Relaxed structures: Cmce KO(110) on Pn-3m Ag2O(110)

1 cell of KO(110) on 1 of Ag2O(110), with [1-10] along [001]; the film is strained by +4.1% and −1.5% in the plane and −1.4% along its normal. The learned potential PET-MAD placed the film on the substrate, for up to three pairs of terminations. DFT then relaxed up to 6 Å on each side of the interface, with the rest of the substrate held and the rest of the film rigid, and the same atoms of each slab alone.

The interface (28 Ag, 16 K and 30 O atoms), relaxed in r2SCAN+rVV10:
74
Lattice="4.7286 0 0 0 6.6872 0 0 0 56" pbc="T T F"
Ag 2.149 0.013 7.61
O 0.094 0.017 8.279
O 2.53 3.36 8.366
Ag 3.861 4.883 8.543
Ag 3.848 1.828 8.555
Ag 1.35 3.36 10.025
Ag 1.008 0.007 10.19
Ag 3.593 1.687 11.727
O 0.085 3.356 11.672
Ag 3.591 5.024 11.734
O 2.38 0.013 11.757
Ag 1.182 0 13.409
Ag 1.182 3.344 13.409
O 0 0 15.081
Ag 3.546 1.672 15.081
O 2.364 3.344 15.081
Ag 3.546 5.015 15.081
Ag 1.182 0 16.753
Ag 1.182 3.344 16.753
O 2.364 0 18.424
Ag 3.546 1.672 18.424
O 0 3.344 18.424
Ag 3.546 5.015 18.424
Ag 1.182 0 20.096
Ag 1.182 3.344 20.096
O 0 0 21.768
Ag 3.546 1.672 21.768
O 2.364 3.344 21.768
Ag 3.546 5.015 21.768
Ag 1.182 0 23.44
Ag 1.182 3.344 23.44
Ag 3.543 1.671 25.065
O 0.023 3.342 25.127
Ag 3.544 5.011 25.077
O 2.34 6.684 25.126
Ag 1.037 6.633 26.725
Ag 1.206 3.333 26.824
Ag 3.655 1.763 28.084
Ag 3.544 4.916 28.231
O 2.326 3.305 28.538
O 4.675 6.632 28.489
Ag 1.952 0.121 29.446
K 0.882 3.053 30.744
O 2.127 0.868 31.461
K 4.499 6.474 31.619
O 3.109 1.941 31.708
O 0.768 4.802 33.352
K 3.108 3.758 33.468
K 2.224 0.411 34.05
O 4.633 5.738 34.156
O 3.023 2.393 35.716
K 0.665 3.618 35.71
K 4.495 0.258 36.55
O 2.125 1.534 36.556
K 2.955 3.606 38.04
O 0.598 4.879 38.031
K 2.044 0.267 38.915
O 4.403 5.674 38.922
O 2.875 2.335 40.402
K 0.503 3.604 40.404
K 4.323 0.258 41.282
O 1.953 1.534 41.288
K 2.783 3.606 42.772
O 0.426 4.879 42.763
K 1.872 0.267 43.647
O 4.231 5.674 43.654
K 0.364 3.59 45.126
O 2.706 2.358 45.19
K 4.184 0.255 45.946
O 1.837 1.505 46.086
O 0.268 4.842 47.412
K 2.712 3.614 47.548
O 4.078 5.729 48.212
K 1.718 0.029 48.371

The strained slab of Cmce KO(110) alone (16 K and 16 O atoms), relaxed in r2SCAN+rVV10:
32
Lattice="4.7286 0 0 0 6.6872 0 0 0 30.72" pbc="T T F"
K 0.829 3.408 6.633
O 3.202 2.438 6.828
K 4.568 0.325 7.5
O 2.265 1.558 7.612
O 0.696 4.895 8.936
K 3.079 3.66 9.08
O 4.575 5.748 9.843
K 2.193 0.294 9.897
O 3.036 2.394 11.408
K 0.671 3.634 11.351
K 4.506 0.274 12.255
O 2.136 1.55 12.261
K 2.965 3.622 13.745
O 0.608 4.895 13.736
K 2.054 0.283 14.62
O 4.414 5.69 14.627
O 2.885 2.351 16.107
K 0.514 3.62 16.109
K 4.333 0.274 16.987
O 1.963 1.55 16.993
K 2.793 3.622 18.477
O 0.436 4.895 18.468
K 1.882 0.283 19.352
O 4.241 5.69 19.359
K 0.374 3.606 20.831
O 2.717 2.374 20.895
K 4.195 0.271 21.651
O 1.847 1.521 21.791
O 0.279 4.858 23.117
K 2.722 3.63 23.253
O 4.089 5.745 23.917
K 1.728 0.045 24.076
